Relaxed surfaces of Zn5In2Sn5N12 (Cm)

Miller indices refer to the conventional cell with roughly a = 11.8 Å, b = 20.4 Å, c = 5.5 Å, beta = 90.0°. A slab's termination, or an adsorbate's site, needn't be the most stable one. Unless it was free, the lattice is the bulk crystal's, which may come from another functional.

A (010) slab (8 In, 48 N, 20 Sn and 20 Zn atoms), relaxed in r2SCAN+rVV10:
96
Lattice="5.5033 0 0 0.0043 11.7619 0 0 0 34.825" pbc="T T F"
N 3.473 8.84 7.175
N 0.671 10.738 7.28
Sn 2.66 10.662 7.386
Zn 5.366 8.975 7.481
N 3.468 5.88 8.781
Sn 2.743 7.734 8.765
N 3.448 0.039 8.868
Sn 0.013 0.101 8.89
N 0.665 7.827 8.916
N 0.754 1.962 8.993
Zn 5.329 6.015 9.161
Zn 2.635 1.758 9.356
In 2.741 4.841 10.458
N 0.599 4.866 10.547
N 3.391 8.877 10.473
Sn 5.483 2.88 10.635
Sn 5.467 8.946 10.561
N 0.692 10.841 10.602
N 3.442 2.862 10.7
Zn 2.728 10.858 10.74
Zn 5.432 0.043 12.311
In 5.462 5.847 12.34
N 3.323 5.891 12.293
In 2.756 7.922 12.284
N 0.569 7.964 12.314
N 3.468 11.717 12.296
Zn 2.77 1.814 12.379
N 0.714 1.956 12.355
Zn 2.749 10.935 13.921
N 3.419 2.82 14.049
Sn 5.468 2.872 14.041
In 2.73 4.807 14.025
N 0.695 10.836 14.021
N 0.58 4.859 14.119
N 3.406 8.861 14.105
Sn 5.48 8.927 14.088
Sn 5.478 0.025 15.721
Zn 2.74 1.927 15.69
N 0.643 7.83 15.711
N 3.41 11.752 15.712
N 0.69 1.954 15.758
N 3.426 5.899 15.792
Zn 5.486 5.869 15.759
Sn 2.719 7.841 15.783
N 3.427 2.933 17.379
Zn 5.481 2.934 17.381
N 0.648 4.889 17.423
N 3.429 8.814 17.446
Zn 5.483 8.815 17.444
N 0.651 10.77 17.402
Sn 2.725 10.752 17.372
Sn 2.723 4.871 17.453
N 3.424 0.018 19.033
Sn 2.717 1.96 19.042
N 0.641 1.949 19.114
N 3.408 5.871 19.113
Sn 5.481 5.906 19.104
N 0.692 7.835 19.067
Zn 2.742 7.808 19.135
Zn 5.488 11.75 19.066
N 3.403 2.98 20.72
Sn 5.478 3.046 20.737
N 0.582 10.74 20.706
N 0.693 4.955 20.804
N 3.421 8.701 20.776
Sn 5.47 8.753 20.784
In 2.732 10.688 20.8
Zn 2.746 5.054 20.904
Zn 2.772 7.695 22.446
N 3.321 0.01 22.532
In 2.754 2.041 22.541
N 0.566 2.083 22.511
N 3.465 5.836 22.529
Zn 5.434 5.924 22.514
N 0.716 7.837 22.47
In 5.464 11.728 22.485
Zn 2.726 4.977 24.085
N 3.444 8.743 24.125
N 0.69 4.96 24.223
Sn 5.485 8.761 24.19
Sn 5.465 3.065 24.264
N 0.602 10.747 24.278
N 3.389 2.996 24.352
In 2.744 10.722 24.367
Zn 2.638 7.639 25.469
Zn 5.327 0.134 25.664
N 0.756 7.843 25.832
N 0.663 1.946 25.909
Sn 0.015 5.982 25.935
N 3.465 -0.001 26.044
N 3.45 5.92 25.957
Sn 2.741 1.853 26.06
Zn 5.363 3.094 27.344
Sn 2.658 4.781 27.439
N 0.669 4.857 27.545
N 3.471 2.96 27.65

A (130) slab (8 In, 48 N, 20 Sn and 20 Zn atoms), relaxed in r2SCAN+rVV10 with the first 48 atoms held:
96
Lattice="5.5033 0 0 0.0064 20.3731 0 0 0 24.3489" pbc="T T F"
Sn 2.723 1.65 10.238
Sn 2.719 5.044 10.18
N 0.697 8.524 10.217
Zn 2.747 8.664 10.245
N 0.649 1.685 10.257
N 0.643 5.074 10.255
Zn 2.777 11.728 10.347
N 0.715 11.861 10.27
In 2.733 15.209 10.327
N 0.647 18.667 10.274
Sn 2.723 18.717 10.338
N 0.581 15.283 10.351
N 3.408 6.767 11.113
Sn 5.481 6.839 11.11
N 3.429 3.37 11.16
Zn 5.489 3.363 11.216
Zn 5.429 10.201 11.228
N 3.427 0.02 11.289
Zn 5.482 0.021 11.282
N 3.466 10.122 11.274
N 3.419 13.469 11.29
Sn 5.469 13.514 11.268
N 3.433 17.032 11.297
Zn 5.493 16.979 11.276
N 0.577 3.316 13.147
N 0.565 6.906 13.131
In 2.747 6.891 13.14
Zn 2.747 10.284 13.052
In 2.729 3.3 13.223
N 0.697 10.239 13.186
Zn 2.746 13.529 13.166
N 0.694 13.591 13.214
N 0.653 16.972 13.208
Sn 2.728 16.97 13.248
N 0.696 20.363 13.182
Zn 2.741 0.001 13.259
N 3.431 15.245 14.135
Zn 5.486 15.251 14.137
N 3.415 1.595 14.249
Sn 5.465 1.637 14.221
N 3.325 5.129 14.157
In 5.467 5.077 14.187
Sn 5.481 8.623 14.199
N 3.411 11.887 14.187
Sn 5.482 11.914 14.172
N 3.413 18.669 14.171
Sn 5.484 18.695 14.155
N 3.408 8.584 14.261
N 0.713 0.04 7.348
N 0.727 3.428 7.324
N 0.586 13.494 7.258
N 0.556 17.078 7.252
N 0.684 6.744 7.438
Sn 2.676 6.754 7.388
N 0.756 10.171 7.356
In 2.616 17.034 7.382
In 2.642 13.44 7.451
Zn 2.601 0.085 7.613
Zn 2.59 3.382 7.58
Zn 2.636 10.145 7.738
Sn 0.035 1.78 8.201
Zn 0.017 5.006 8.166
N 3.482 5.057 8.231
N 3.463 8.438 8.247
Sn 0.031 8.51 8.229
In 0.008 15.271 8.237
N 3.369 15.281 8.209
N 3.457 1.711 8.276
Sn 0.019 11.814 8.295
N 3.475 11.773 8.338
Sn 0.022 18.765 8.269
N 3.436 18.763 8.333
Sn 2.777 15.232 16.136
N 0.696 15.282 16.149
N 0.757 18.678 16.122
N 0.762 1.668 16.174
N 0.687 8.508 16.167
N 0.692 11.899 16.157
Sn 2.775 11.885 16.19
Zn 2.786 18.768 16.213
Zn 2.789 1.533 16.267
N 0.611 5.093 16.274
In 2.762 5.136 16.32
Sn 2.774 8.522 16.308
Zn 5.372 10.217 16.838
Zn 5.375 13.595 16.761
Zn 5.384 20.358 16.835
Zn 5.336 6.827 16.854
Sn 5.409 17.009 16.95
N 3.423 16.99 16.961
N 3.534 20.312 17.011
N 3.41 3.268 17.052
Sn 5.38 3.314 17.054
N 3.478 10.237 17.13
N 3.479 13.582 17.059
N 3.471 6.88 17.214

A (110) slab (8 In, 48 N, 20 Sn and 20 Zn atoms), relaxed in r2SCAN+rVV10 with the first 56 atoms held:
96
Lattice="5.5033 0 0 0.0021 11.7633 0 0 0 34.798" pbc="T T F"
N 0.692 9.815 12.247
Zn 2.742 9.95 12.201
Zn 5.422 0.01 12.284
N 0.687 3.938 12.309
Zn 2.739 3.861 12.298
N 3.425 5.831 12.279
Zn 5.48 5.838 12.278
N 3.462 11.728 12.363
Zn 2.74 0.994 13.822
N 3.404 8.741 13.901
Sn 5.477 8.803 13.863
N 0.69 1.021 13.961
N 3.404 2.949 14.004
Sn 5.476 2.965 13.977
N 0.639 6.846 14.005
Sn 2.714 6.782 13.955
Sn 5.475 0.128 15.646
N 3.424 5.823 15.64
N 0.561 9.871 15.579
In 2.743 9.862 15.595
N 3.402 0.126 15.719
N 0.645 3.912 15.701
Sn 2.719 3.872 15.703
Zn 5.485 5.844 15.693
N 0.637 0.984 17.411
Sn 2.712 1.059 17.441
N 3.423 2.986 17.427
Zn 5.478 2.983 17.421
N 0.573 6.769 17.389
N 3.321 8.845 17.357
In 5.462 8.815 17.409
In 2.725 6.794 17.463
Zn 5.482 0.023 19.123
N 3.422 0.079 19.115
N 0.685 3.907 19.082
Zn 2.737 3.955 19.143
N 3.411 5.831 19.203
Sn 5.461 5.853 19.158
In 2.725 9.779 19.186
N 0.573 9.855 19.17
N 0.643 0.983 20.8
Sn 2.717 1.001 20.836
N 3.402 2.934 20.786
Sn 5.474 2.949 20.758
N 0.707 6.851 20.811
Sn 5.461 8.782 20.849
Zn 2.769 6.774 20.944
N 3.411 8.754 20.891
N 0.688 3.935 22.433
Zn 2.738 4.07 22.388
N 3.458 5.847 22.55
Zn 5.42 5.893 22.471
Zn 2.737 9.744 22.485
N 0.685 9.821 22.496
N 3.423 11.714 22.466
Zn 5.478 11.721 22.465
N 3.319 2.994 7.025
N 0.61 0.887 7.21
In 5.358 2.836 7.293
In 2.669 1.055 7.4
In 2.764 3.984 8.853
N 3.49 5.947 8.925
Sn 0.009 11.687 8.926
N 0.613 3.946 8.969
N 0.759 9.804 8.963
N 3.46 11.706 8.998
Zn 5.351 5.732 9.271
Zn 2.647 9.983 9.299
Sn 5.495 8.819 10.541
N 0.709 0.95 10.645
Sn 2.753 6.835 10.559
N 3.434 8.792 10.649
N 3.405 2.881 10.667
Sn 5.467 2.877 10.658
N 0.683 6.87 10.653
Zn 2.768 0.946 10.758
Zn 2.738 6.927 23.996
N 3.433 2.836 24.099
Sn 5.501 2.947 24.09
N 0.694 6.886 24.141
Sn 5.471 8.813 24.141
Sn 2.729 0.878 24.179
N 0.662 0.993 24.159
N 3.397 8.841 24.213
Zn 5.347 11.62 25.536
In 2.675 4.102 25.563
N 0.604 3.973 25.768
N 0.665 9.857 25.848
N 3.45 11.75 25.845
Sn 0.027 5.945 25.861
Sn 2.74 9.838 25.943
N 3.455 5.983 25.956
Zn 5.363 8.736 27.287
N 0.718 7.004 27.46
N 3.481 8.869 27.583
Sn 2.73 6.975 27.695

A (100) slab (8 In, 48 N, 20 Sn and 20 Zn atoms), relaxed in r2SCAN+rVV10 with the first 48 atoms held:
96
Lattice="5.5033 0 0 0 20.3755 0 0 0 24.3631" pbc="T T F"
Sn 5.475 1.783 10.047
Sn 5.475 18.592 10.047
N 3.402 1.818 10.111
N 3.402 18.558 10.111
N 3.423 5.149 10.16
Zn 5.478 5.144 10.157
Sn 5.461 8.497 10.226
Sn 5.461 11.879 10.226
N 3.423 15.227 10.16
Zn 5.478 15.232 10.157
N 3.411 8.5 10.276
N 3.411 11.875 10.276
N 0.559 0 10.999
In 2.741 0 11.017
N 0.637 3.407 11.148
Sn 2.712 3.487 11.136
N 0.685 6.773 11.133
N 0.685 13.602 11.133
Sn 2.712 16.888 11.136
N 0.637 16.968 11.148
Zn 2.737 6.845 11.162
N 0.707 10.188 11.159
Zn 2.737 13.53 11.162
Zn 2.769 10.188 11.312
N 3.319 0 13.051
In 5.46 0 13.112
Zn 5.482 3.431 13.11
N 3.422 3.475 13.076
N 3.402 6.783 13.095
Sn 5.474 6.782 13.064
Zn 5.42 10.188 13.075
N 3.402 13.593 13.095
Sn 5.474 13.594 13.064
N 3.422 16.9 13.076
Zn 5.482 16.945 13.11
N 3.458 10.188 13.167
Zn 2.738 8.567 13.915
Zn 2.738 11.808 13.915
N 0.688 8.473 14.022
N 0.688 11.902 14.022
N 0.571 1.782 14.117
N 0.643 5.1 14.083
Sn 2.717 5.134 14.105
Sn 2.717 15.242 14.105
N 0.643 15.276 14.083
N 0.571 18.594 14.117
In 2.722 1.724 14.169
In 2.722 18.652 14.169
N 3.315 10.188 7.063
N 3.479 6.743 7.183
N 3.479 13.633 7.183
N 3.414 3.381 7.321
Sn 5.395 3.418 7.286
In 5.351 10.188 7.305
N 3.414 16.994 7.321
Sn 5.395 16.957 7.286
N 3.491 0 7.443
Zn 5.344 0 7.497
Zn 5.334 6.776 7.586
Zn 5.334 13.6 7.586
Zn 2.754 1.64 7.992
Zn 2.754 18.736 7.992
N 0.728 1.716 8.098
N 0.728 18.66 8.098
N 0.693 5.073 8.179
Sn 2.773 5.158 8.15
N 0.628 8.435 8.241
In 2.776 8.475 8.166
N 0.628 11.941 8.241
In 2.776 11.9 8.166
Sn 2.773 15.218 8.15
N 0.693 15.303 8.179
N 3.477 5.052 16.05
Sn 0.016 8.429 15.969
N 3.444 8.353 16.042
Sn 0.016 11.946 15.969
N 3.444 12.023 16.042
N 3.477 15.323 16.05
Zn 0.012 4.986 16.108
Zn 0.012 15.39 16.108
Sn 0.028 1.739 16.205
N 3.472 1.696 16.181
Sn 0.028 18.637 16.205
N 3.472 18.68 16.181
In 2.652 10.188 16.617
Zn 2.664 0 16.761
Zn 2.619 3.349 16.754
Zn 2.619 17.027 16.754
N 0.763 0 16.95
N 0.677 6.736 16.865
N 0.589 10.188 16.876
N 0.677 13.639 16.865
N 0.75 3.448 16.977
Sn 2.674 6.667 17.038
Sn 2.674 13.709 17.038
N 0.75 16.928 16.977
